Relaxed surfaces of Y6N5 (C2/m)

Miller indices refer to the conventional cell with roughly a = 6.1 Å, b = 10.5 Å, c = 6.1 Å, beta = 109.7°. A slab's termination, or an adsorbate's site, needn't be the most stable one. Unless it was free, the lattice is the bulk crystal's, which may come from another functional.

A (131) slab (25 N and 30 Y atoms), relaxed in r2SCAN+rVV10:
55
Lattice="7.754 0 0 3.1163 9.3264 0 0 0 25.2625" pbc="T T F"
Y 5.472 0.794 7.641
N 7.728 0.016 7.82
N 3.138 1.542 7.828
Y 8.497 2.316 7.827
N 6.199 3.085 7.825
Y 3.863 3.751 7.8
N 9.274 4.663 7.838
Y 7.087 5.382 7.764
Y 9.997 7.073 7.792
N 7.792 7.799 7.814
Y 5.521 8.671 7.797
N 3.888 3.878 10.131
Y 1.589 4.673 10.125
N 6.989 5.439 10.129
N 10.092 7.004 10.125
N 5.443 8.558 10.134
Y 3.042 1.599 10.227
N 0.785 2.326 10.157
Y 6.249 3.192 10.197
Y 4.639 6.202 10.244
Y 7.737 7.682 10.193
Y 3.18 9.291 10.166
Y 5.471 8.561 12.543
N 0 0 12.631
N 3.1 1.56 12.637
Y 8.492 2.225 12.639
Y 3.961 3.84 12.613
Y 6.91 5.487 12.65
N 4.667 6.21 12.604
Y 2.378 7.101 12.624
N 7.77 7.766 12.625
Y 5.4 0.765 12.719
N 6.204 3.116 12.658
Y 6.231 3.124 15.018
Y 7.829 7.728 15.036
Y 7.69 0.035 15.097
N 5.427 0.768 15.128
Y 3.133 1.645 15.069
N 0.779 2.322 15.137
N 3.882 3.887 15.133
Y 9.282 4.654 15.137
N 6.982 5.449 15.132
Y 4.621 6.134 15.065
N 10.085 7.001 15.106
N 3.079 1.527 17.449
N 1.596 4.663 17.425
N 4.671 6.241 17.438
Y 2.373 7.011 17.435
N 7.732 7.784 17.434
N 3.142 9.31 17.442
Y 5.349 0.655 17.465
Y 0.874 2.254 17.471
Y 3.783 3.944 17.499
Y 7.008 5.575 17.462
Y 5.399 8.532 17.622

A (10-1) slab (25 N and 30 Y atoms), relaxed in r2SCAN+rVV10:
55
Lattice="6.9323 0 0 0 10.4027 0 0 0 25.3464" pbc="T T F"
Y 3.448 0 7.663
N 1.759 1.712 7.849
N 5.187 1.75 7.848
Y 3.52 3.372 7.836
Y 6.861 3.386 7.798
Y 3.52 7.031 7.836
Y 6.861 7.017 7.798
N 1.759 8.691 7.849
N 5.187 8.653 7.848
Y 0.012 0 7.882
N 5.229 5.201 7.863
Y 5.2 5.201 10.132
N 6.93 0 10.195
Y 1.694 1.795 10.203
N -0.001 3.449 10.165
N 3.463 3.458 10.17
N 3.463 6.945 10.17
N -0.001 6.954 10.165
Y 1.694 8.608 10.203
Y 5.237 1.786 10.256
Y 1.731 5.201 10.317
Y 5.237 8.617 10.256
Y 0.003 0 12.566
N 1.734 1.749 12.673
N 5.2 1.74 12.673
Y 0.048 3.395 12.695
Y 3.419 3.395 12.651
N 1.734 5.201 12.673
Y 0.048 7.007 12.695
Y 3.419 7.007 12.651
N 1.734 8.653 12.673
N 5.2 8.663 12.673
Y 3.464 0 12.781
Y 1.736 5.201 15.03
Y 1.773 1.795 15.143
Y 5.163 1.786 15.09
Y 1.773 8.608 15.143
Y 5.163 8.617 15.09
N 3.47 0 15.152
N 3.468 3.449 15.182
N 0.004 3.458 15.176
Y 5.2 5.201 15.214
N 0.004 6.945 15.176
N 3.468 6.954 15.182
Y 3.455 0 17.464
N 1.708 1.712 17.497
N 5.212 1.75 17.498
Y 3.538 3.386 17.548
Y 6.879 3.372 17.51
N 5.171 5.201 17.483
Y 3.538 7.017 17.548
Y 6.879 7.031 17.51
N 1.708 8.691 17.497
N 5.212 8.653 17.498
Y 0.019 0 17.683

A (13-1) slab (20 N and 24 Y atoms), relaxed in r2SCAN+rVV10:
44
Lattice="6.9323 0 0 1.7317 9.0246 0 0 0 26.5451" pbc="T T F"
Y 6.909 3.943 7.839
Y 3.534 4.007 7.813
Y 5.187 0.96 7.87
N 1.757 4.792 8.968
N 5.214 4.876 9.025
N 3.626 2.105 9.085
N 6.803 2.081 9.076
N 6.933 8.3 9.22
Y 6.942 6.229 10.196
Y 1.791 2.896 10.372
Y 6.885 0.096 10.513
Y 5.19 3.024 10.527
Y 3.465 5.914 10.496
Y 3.539 0.057 10.561
N 1.735 1.039 11.847
N 1.733 7.008 11.808
N 5.212 6.993 11.773
N 5.205 0.992 11.904
N 3.45 4.057 11.868
Y 3.449 2.106 13.223
Y 6.98 7.926 13.219
Y 3.431 7.986 13.209
Y 6.949 1.912 13.322
Y 1.766 5.057 13.336
Y 5.149 5.117 13.326
N 5.193 3.026 14.641
N 1.731 2.979 14.698
N 3.464 6.035 14.737
N 1.747 8.985 14.677
N 6.917 6.05 14.772
Y 5.207 0.994 16.018
Y 3.513 3.922 16.032
Y 6.858 3.961 15.984
Y 1.732 7.128 16.049
Y 1.675 1.122 16.173
Y 5.187 6.814 16.349
N 5.197 4.743 17.325
N 3.595 1.937 17.469
N 6.772 1.913 17.46
N 6.915 8.167 17.52
N 3.44 8.251 17.577
Y 6.863 0.011 18.732
Y 3.489 0.074 18.706
Y 5.21 3.058 18.675

A (021) slab (15 N and 18 Y atoms), relaxed in r2SCAN+rVV10:
33
Lattice="6.0162 0 0 0.987 7.691 0 0 0 26.0769" pbc="T T F"
Y 2.687 2.615 7.743
N 1.816 0.638 8.22
Y 1.959 6.188 8.341
N 1.02 3.699 8.695
Y 5.908 1.573 8.868
N 6.116 6.998 9.321
Y 5.124 4.798 9.509
N 3.94 2.593 9.722
Y 3.125 0.313 10.1
N 3.006 5.87 10.425
Y 2.049 3.726 10.784
Y 0.952 6.845 11.503
N 5.997 4.686 11.736
Y 4.932 2.529 12.122
N 4.009 0.272 12.395
Y 3.964 5.77 12.636
N 3.008 3.518 13.038
Y 2.052 1.265 13.441
N 2.007 6.763 13.682
Y 1.085 4.506 13.955
N 6.035 2.349 14.341
Y 5.064 0.19 14.574
Y 3.968 3.309 15.293
N 3.011 1.165 15.652
Y 2.891 6.722 15.977
N 2.076 4.443 16.355
Y 0.892 2.237 16.567
N 5.917 0.037 16.756
Y 6.125 5.462 17.209
N 4.996 3.336 17.382
Y 4.057 0.847 17.736
N 4.2 6.398 17.857
Y 3.329 4.42 18.334

A (15-2) slab (30 N and 36 Y atoms), relaxed in r2SCAN+rVV10:
66
Lattice="9.1893 0 0 1.9861 11.3303 0 0 0 26.8142" pbc="T T F"
Y 3.957 2.333 7.851
Y 0.667 3.502 8.112
Y 3.314 5.649 8.62
N 5.079 0.752 8.878
N 2.064 1.84 8.949
N 8.209 2.876 9.347
N 4.488 3.931 9.433
Y 2.49 8.94 9.497
N 1.455 4.893 9.745
Y 8.392 10.315 9.681
Y 5.249 11.216 9.85
Y 9.3 1.072 10.183
Y 6.153 2.295 10.221
N 3.719 7.165 10.25
N 9.882 8.472 10.679
Y 2.658 3.223 10.791
N 6.662 9.603 10.946
N 3.303 10.448 11.042
Y 8.649 4.275 11.066
Y 5.154 5.408 11.309
N 7.231 0.354 11.371
Y 1.857 6.488 11.502
Y 7.971 7.779 11.887
N 0.67 2.513 12.034
Y 4.745 8.735 12.001
N 6.554 3.643 12.208
Y 10.475 9.917 12.409
N 3.332 4.724 12.577
Y 7.247 10.914 12.818
N 9.22 5.87 12.853
Y 1.889 0.674 13.022
N 5.923 6.941 13.075
Y 7.803 1.778 13.181
Y 4.678 2.961 13.633
N 8.545 9.128 13.739
Y 1.403 4.065 13.792
Y 7.221 5.155 13.997
N 5.248 10.199 13.961
N 9.15 0.015 14.237
Y 3.993 6.152 14.405
N 5.928 1.095 14.606
N 2.623 2.225 14.78
Y 9.723 7.334 14.814
Y 6.497 8.29 14.927
Y 3.421 9.581 15.312
N 5.251 4.384 15.443
Y 9.314 10.661 15.506
Y 3.833 0.464 15.748
N 1.976 5.621 15.772
N 7.806 6.466 15.868
Y 0.634 1.516 16.023
N 4.586 7.597 16.135
Y 6.328 2.443 16.593
Y 3.181 3.667 16.631
N 10.749 8.904 16.564
Y 9.219 4.853 16.964
Y 6.076 5.754 17.133
N 3.824 11.176 17.069
Y 2.788 7.129 17.317
N 7.993 0.808 17.381
N 4.273 1.863 17.467
N 1.229 2.899 17.865
N 7.403 3.987 17.937
Y 1.964 10.42 18.194
Y 2.625 1.237 18.702
Y 8.525 2.405 18.964

A (110) slab (15 N and 18 Y atoms), relaxed in r2SCAN+rVV10:
33
Lattice="6.0085 0 0 -1.0118 5.9294 0 0 0 29.3867" pbc="T T F"
Y 0.295 5.049 7.731
N 3.018 0.382 8.316
Y 4.923 1.771 8.541
N 0.92 3.339 8.975
Y 2.963 4.575 9.389
N 0.045 0.032 9.575
Y 1.995 1.399 10.008
N 4.022 2.663 10.479
Y -0.042 4.163 10.927
N 2.028 5.399 11.407
Y 4.906 0.827 11.805
Y 3.077 3.577 12.64
N 4.984 4.912 13.031
Y 2.048 0.253 13.503
N 4.014 1.683 13.845
Y -0.041 3.036 14.345
N 2 4.393 14.693
Y 4.041 5.75 15.042
N 0.998 1.173 15.542
Y 2.964 2.603 15.884
N 5.025 3.874 16.355
Y 0.923 5.208 16.747
Y 0.106 2.03 17.581
N 1.972 3.386 17.98
Y 4.042 4.623 18.46
N 0.99 0.193 18.908
Y 3.017 1.457 19.379
N 4.967 2.824 19.812
Y 1.038 4.211 19.998
N 3.08 5.447 20.411
Y 0.089 1.085 20.846
N 1.994 2.474 21.071
Y 3.705 3.736 21.656

A (010) slab (20 N and 24 Y atoms), relaxed in r2SCAN+rVV10:
44
Lattice="6.9323 0 0 -0.0018 9.8333 0 0 0 25.7027" pbc="T T F"
Y 3.483 2.65 7.835
Y 3.448 7.183 7.835
N 3.465 4.917 7.942
N 1.882 2.453 9.42
N 5.056 2.469 9.432
N 1.874 7.365 9.432
N 5.048 7.38 9.42
Y 1.791 0.043 9.474
Y 1.814 4.885 9.519
Y 5.117 4.949 9.519
Y 5.14 9.79 9.474
Y 6.884 2.458 10.925
Y 0.047 7.375 10.925
N 0 0 10.989
N 3.466 0 11.093
Y 3.51 2.441 11.131
N -0.001 4.917 11.068
Y 3.421 7.392 11.131
N 3.465 4.917 11.159
Y 5.233 0.111 12.851
N 5.241 2.449 12.851
Y 5.231 4.805 12.851
Y 1.699 5.028 12.851
N 1.69 7.384 12.851
Y 1.697 9.722 12.851
N 3.465 4.917 14.544
N 3.466 0 14.609
Y 3.51 2.441 14.572
N -0.001 4.917 14.634
Y 3.421 7.392 14.572
N 0 0 14.713
Y 6.884 2.458 14.777
Y 0.047 7.375 14.777
Y 1.791 0.043 16.228
Y 1.814 4.885 16.184
Y 5.117 4.949 16.184
Y 5.14 9.79 16.228
N 1.882 2.453 16.283
N 5.056 2.469 16.27
N 1.874 7.365 16.27
N 5.048 7.38 16.283
N 3.465 4.917 17.761
Y 3.483 2.65 17.867
Y 3.448 7.183 17.867

A (310) slab (30 N and 36 Y atoms), relaxed in r2SCAN+rVV10:
66
Lattice="6.0151 0 0 1.0107 15.8591 0 0 0 27.9346" pbc="T T F"
Y 6.094 14.197 7.832
Y 2.174 0.162 8.176
Y 5.05 1.992 8.456
N 0.953 12.585 8.989
N 4.213 14.259 9.088
N 1.116 15.846 9.251
N 3.169 1.52 9.635
Y 4.898 8.598 9.613
Y 1.949 10.6 9.837
N 5.872 3.169 10.065
Y 5.062 12.256 10.183
Y 2.085 13.833 10.424
N 5.8 6.95 10.722
Y 5.217 15.564 10.812
N 3.101 8.657 10.913
Y 1.044 1.537 11.023
N 6.036 10.166 11.052
Y 3.988 3.016 11.356
Y 0.706 4.906 11.394
N 2.996 11.925 11.457
N 6.053 13.609 11.884
Y 3.941 6.68 11.985
Y 1.005 8.215 12.106
N 5.018 1.191 12.473
Y 4.105 10.014 12.54
N 1.979 2.863 12.682
Y 1.032 11.77 12.907
N 4.991 4.62 12.957
N 1.945 6.364 13.308
Y 4.056 13.321 13.326
N 4.943 8.02 13.673
Y 0.978 15.071 13.703
Y 3.004 0.977 13.911
Y 5.994 2.622 14.024
Y 3.015 4.387 14.231
N 5.065 11.438 14.262
Y 5.953 6.137 14.608
N 2.049 13.094 14.626
Y 2.961 7.688 15.027
N 5.018 14.839 14.978
N 1.004 0.736 15.253
Y 5.903 9.445 15.395
N 3.98 2.409 15.462
Y 2.989 11.243 15.829
Y 6.068 12.778 15.949
N 3.956 5.85 16.051
N 0.997 7.534 16.478
Y 3.287 14.552 16.541
Y 5.01 0.583 16.579
Y 1.939 2.063 16.912
N 3.973 9.292 16.883
N 0.893 10.802 17.022
Y 4.792 3.894 17.123
N 4.209 12.509 17.213
Y 1.909 5.625 17.511
Y 4.947 7.202 17.751
N 3.126 0.431 17.87
Y 2.045 8.859 18.098
N 5.83 2.08 18.3
Y 5.111 10.86 18.321
N 2.878 3.613 18.684
N 5.795 5.2 18.847
N 3.04 6.873 18.946
Y 3.948 1.607 19.479
Y 0.809 3.437 19.759
Y 3.915 5.261 20.103

A (12-1) slab (30 N and 36 Y atoms), relaxed in r2SCAN+rVV10 with the first 25 atoms held:
66
Lattice="6.9323 0 0 -0.0018 14.3147 0 0 0 27.1457" pbc="T T F"
Y 3.468 1.762 11.709
N 1.732 8.846 11.786
Y 6.93 1.616 11.864
Y 1.692 13.019 12.316
Y 5.237 12.987 12.35
N -0.001 5.897 12.381
N 3.465 5.886 12.371
N 1.733 2.949 12.978
N 5.199 2.96 12.988
Y 0.038 10.142 13.043
Y 3.425 10.174 13.01
Y 1.734 7.231 13.495
N 0 0 13.573
Y 5.197 7.084 13.65
Y 3.505 4.141 14.136
Y 6.892 4.173 14.103
N 1.732 11.355 14.158
N 5.198 11.366 14.168
Y 1.693 1.328 14.796
Y 5.239 1.296 14.83
N -0.001 8.418 14.764
N 3.465 8.429 14.775
Y 0 12.699 15.282
N 5.199 5.469 15.359
Y 3.463 12.553 15.437
Y 1.801 8.015 7.83
Y 5.175 7.955 7.867
Y 3.454 5.009 8.493
N 0.007 9.02 8.826
N 3.493 9.123 8.846
N 1.886 6.398 9.434
N 5.07 6.365 9.441
Y 6.92 13.632 9.538
Y 3.472 13.617 9.58
Y 5.198 10.585 9.827
Y 1.72 10.447 10.023
N 3.461 3.628 10.166
Y 0.061 7.424 10.557
N 1.716 0.323 10.655
N 5.213 0.315 10.67
Y 3.45 7.58 10.667
N 3.471 11.818 11.05
N 6.927 11.833 11.07
Y 5.142 4.705 11.232
Y 1.803 4.674 11.28
Y 1.788 9.612 15.899
Y 5.124 9.649 15.867
N 3.487 2.543 16.03
N 6.913 2.527 16.01
N 5.206 13.936 16.383
N 1.726 13.956 16.382
Y 3.473 6.734 16.482
Y 6.875 6.899 16.594
N 3.454 10.673 16.987
Y 5.217 3.891 17.079
Y 1.739 3.606 17.401
Y 0.106 0.693 17.644
Y 3.363 0.716 17.617
N 1.855 7.934 17.708
N 5.039 7.93 17.706
N 3.473 5.217 18.312
N 6.887 5.32 18.342
N 1.729 1.79 18.525
Y 3.461 9.303 18.65
Y 1.757 6.334 19.273
Y 5.133 6.322 19.322

A (130) slab (20 N and 24 Y atoms), relaxed in r2SCAN+rVV10 with the first 17 atoms held:
44
Lattice="6.0151 0 0 -2.983 9.9648 0 0 0 27.0149" pbc="T T F"
Y 3.016 2.722 11.917
Y 3.942 5.99 12.033
Y -0.978 9.439 12.039
N 1.011 1.504 12.728
N 2.021 4.833 12.741
N 3.032 8.163 12.755
Y 5.021 0.227 13.444
Y 0.1 3.676 13.45
Y 1.027 6.945 13.565
N -0.986 5.738 14.221
N 0.025 9.059 14.22
Y -1.989 7.853 14.875
Y 1.921 1.157 14.991
Y 3.016 4.606 14.997
N 0 0 15.699
N 1.011 3.33 15.712
N 2.021 6.635 15.686
Y 1.543 6.755 7.734
N -0.136 5.684 8.572
N 0.797 8.62 8.554
Y -1.181 7.643 9.006
Y 2.938 0.783 9.101
Y 4.08 4.353 9.067
N 2.888 6.318 9.587
N 2.078 2.966 9.902
N -1.919 9.718 9.923
Y 1.037 4.99 10.441
Y 2.091 8.564 10.476
Y 0.097 1.798 10.565
N 4.023 0.595 11.189
N -1.01 3.961 11.176
Y 5.036 2.119 16.449
Y -0.022 5.37 16.423
Y 1.096 8.795 16.397
N 3.06 0.85 17.291
N 4.047 4.235 17.325
Y 2.043 3.011 17.844
Y -1.996 9.711 17.856
Y 2.667 6.375 18.054
N 0.982 4.923 18.441
N -0.087 1.793 18.537
N 2.167 8.617 18.45
Y 4.232 0.458 19.257
Y -0.733 3.901 19.264

A (15-1) slab (30 N and 36 Y atoms), relaxed in r2SCAN+rVV10 with the first 27 atoms held:
66
Lattice="6.9323 0 0 -1.7353 13.3468 0 0 0 27.9756" pbc="T T F"
N 1.732 10.164 11.746
N 5.198 10.17 11.759
Y -0.04 5.016 12.136
Y 3.505 4.973 12.154
N -0.002 13.11 12.399
Y 5.159 7.9 12.643
Y 1.772 7.857 12.661
N 3.466 2.703 13.038
N 0 2.709 13.052
Y 0 10.944 13.315
Y 3.463 10.748 13.398
N 1.733 5.642 13.675
N 5.199 5.636 13.662
Y 0.04 0.445 14.07
Y 3.427 0.488 14.052
N 3.465 8.582 14.315
Y 5.239 3.329 14.577
Y 1.693 3.372 14.559
N 1.732 11.528 14.968
N 5.198 11.522 14.954
Y 3.468 6.416 15.231
Y -0.002 6.22 15.314
N 1.734 1.108 15.578
N 5.2 1.114 15.591
Y 1.772 9.264 15.986
Y 5.159 9.307 15.968
N 0 4.054 16.231
Y 1.715 10.967 7.839
Y 1.809 0.646 8.458
Y 5.173 0.556 8.466
N 1.73 8.991 8.816
N 3.333 11.796 9.242
N 0.155 11.821 9.26
Y 1.746 6.86 9.412
Y 5.195 6.251 9.637
N 0.021 1.114 9.766
N 3.488 1.198 9.837
Y 3.426 9.573 10.229
Y 0.051 9.521 10.261
N 5.199 4.437 10.741
Y 5.261 12.326 10.704
N 0.005 7.186 10.945
Y 1.721 12.412 10.872
N 3.462 7.2 10.995
Y 5.206 2.251 11.273
Y 1.729 1.929 11.47
Y 3.407 12.156 16.442
Y 0.054 12.1 16.478
N 1.729 7.041 16.937
N 5.213 7.119 16.958
Y -0.011 1.95 17.168
Y 3.455 1.547 17.411
N 3.346 9.924 17.445
N 0.147 9.909 17.475
Y 1.702 4.817 17.785
Y 5.233 4.843 17.791
N 1.739 12.689 17.9
Y 0.038 7.631 18.43
Y 3.438 7.571 18.448
N 1.726 2.71 18.869
N 5.207 2.72 18.861
Y 1.763 10.726 18.881
N 0.004 5.372 19.136
N 3.467 5.371 19.087
Y 3.468 3.483 20.124
Y 0 3.443 20.15
